Relaxed structures from a DFT study of the reaction B-O + NH3 → B-NH2 + H-O of one molecule with one B-O bond in borophosphosilicate glass with three B and two P to 14 Si (modelled as Si28B6P4O75)

They can include metastable forms, forms that only their symmetry keeps from distorting, and reference structures, such as a clean host or a free molecule. Many lattices were held, and may come from another functional. Learned potentials proposed many of the starting structures, and made any amorphous part.

A cell of the film after the reaction (6 B, 3 H, 1 N, 75 O, 4 P and 28 Si atoms), relaxed in r2SCAN+rVV10:
117
Lattice="11.586 -0.1033 0.2494 -0.1051 11.793 0.2544 0.2481 0.2535 11.7058" pbc="T T T"
H 2.736 3.783 0.21
O 8.56 1.118 0.347
Si 7.451 2.306 0.417
O -0.036 9.546 0.431
Si 1.854 6.953 0.796
O 2.16 8.576 0.821
N 3.425 3.483 0.884
O 1.785 11.058 0.859
O 6.109 1.617 1.018
H 4.208 4.111 0.991
O 0.284 6.677 0.981
O 9.567 7.881 1.035
Si 5.42 10.333 1.199
O 7.005 10.696 1.301
O 7.892 3.517 1.365
B 5.895 7.666 1.401
O 2.094 1.624 1.618
B 3.219 2.384 1.715
O 5.189 8.81 1.669
Si 1.349 0.224 1.825
O 9.589 5.404 1.916
Si 10.402 6.762 1.862
O 11.359 0.483 2.038
O 2.726 6.256 1.967
O 4.679 11.353 2.223
Si 5.401 1.026 2.338
Si 9.011 3.998 2.425
O 6.051 6.779 2.424
O 10.15 2.848 2.467
O 4.172 2.022 2.685
O 8.908 0.518 2.939
Si 10.324 1.318 2.952
O 10.673 7.321 3.395
O 1.549 11.224 3.426
O 6.391 0.958 3.606
Si 2.693 6.098 3.585
O 8.272 4.176 3.848
O 1.397 7.006 4.048
Si 5.64 6.998 3.996
Si 7.793 0.305 4.09
H 3.149 1.689 4.098
O 2.482 4.598 4.121
O 4.054 6.708 4.189
O 10.782 1.361 4.524
P 11.45 6.556 4.533
O 5.915 8.49 4.516
O 11.155 5.133 4.601
O 7.557 10.517 4.649
B 1.599 10.65 4.649
O 2.583 1.994 4.829
O 6.574 6 4.829
O 0.54 9.905 5.112
Si 7.563 4.779 5.162
Si 2.817 3.52 5.293
O 8.314 1.078 5.418
O 2.729 10.795 5.367
Si 6.454 9.664 5.468
O 4.365 3.828 5.694
Si 9.821 1.512 5.82
O 11.124 7.398 5.794
O 5.293 10.733 5.815
O 6.715 3.596 5.856
B 5.467 3.192 6.208
O 8.685 5.274 6.236
Si 0.317 8.764 6.238
O 9.879 2.969 6.467
Si 3.84 10.701 6.51
O 1.84 3.657 6.594
O 7.053 9.028 6.83
O 1.683 8.234 6.877
O 10.35 0.465 6.96
O 5.369 2.135 7.057
Si 9.412 4.27 7.288
O 3.762 9.297 7.297
O 3.629 11.905 7.537
O 10.908 9.135 7.634
B 2.789 8.432 7.655
O 0.815 1.403 7.754
Si 1.686 2.783 7.946
O 10.752 4.914 7.988
Si 4.349 1.384 8.051
P 10.946 0.833 8.37
O 8.331 3.94 8.425
Si 7.229 9.363 8.399
O 3.119 2.329 8.51
O 8.684 10.025 8.643
O 3.005 7.7 8.768
Si 10.246 9.786 8.924
O 6.067 10.393 8.855
O 0.868 3.664 9.037
O 5.782 4.406 9.01
O 0.979 6.085 8.968
O 3.509 5.16 9.121
O 10.182 1.773 9.176
O 11.007 11.205 9.248
O 7.14 8.028 9.295
O 5.167 0.916 9.358
P 11.513 4.818 9.362
B 4.843 5.309 9.416
Si 2.491 6.385 9.502
Si 7.322 4.28 9.606
O 5.194 6.425 10.147
Si 5.903 11.429 10.089
O 10.451 8.851 10.234
O 7.668 5.697 10.333
O 2.01 10.085 10.333
Si 6.7 6.986 10.434
O 7.408 11.802 10.548
O 10.691 4.874 10.557
O 7.31 3.093 10.67
O 2.514 6.558 11.1
O 5.163 10.764 11.377
Si 10.343 9.322 11.778
P 1.708 10.025 11.754
O 9.495 10.672 11.814
O 6.689 7.697 11.876
Si 8.247 11.663 11.925
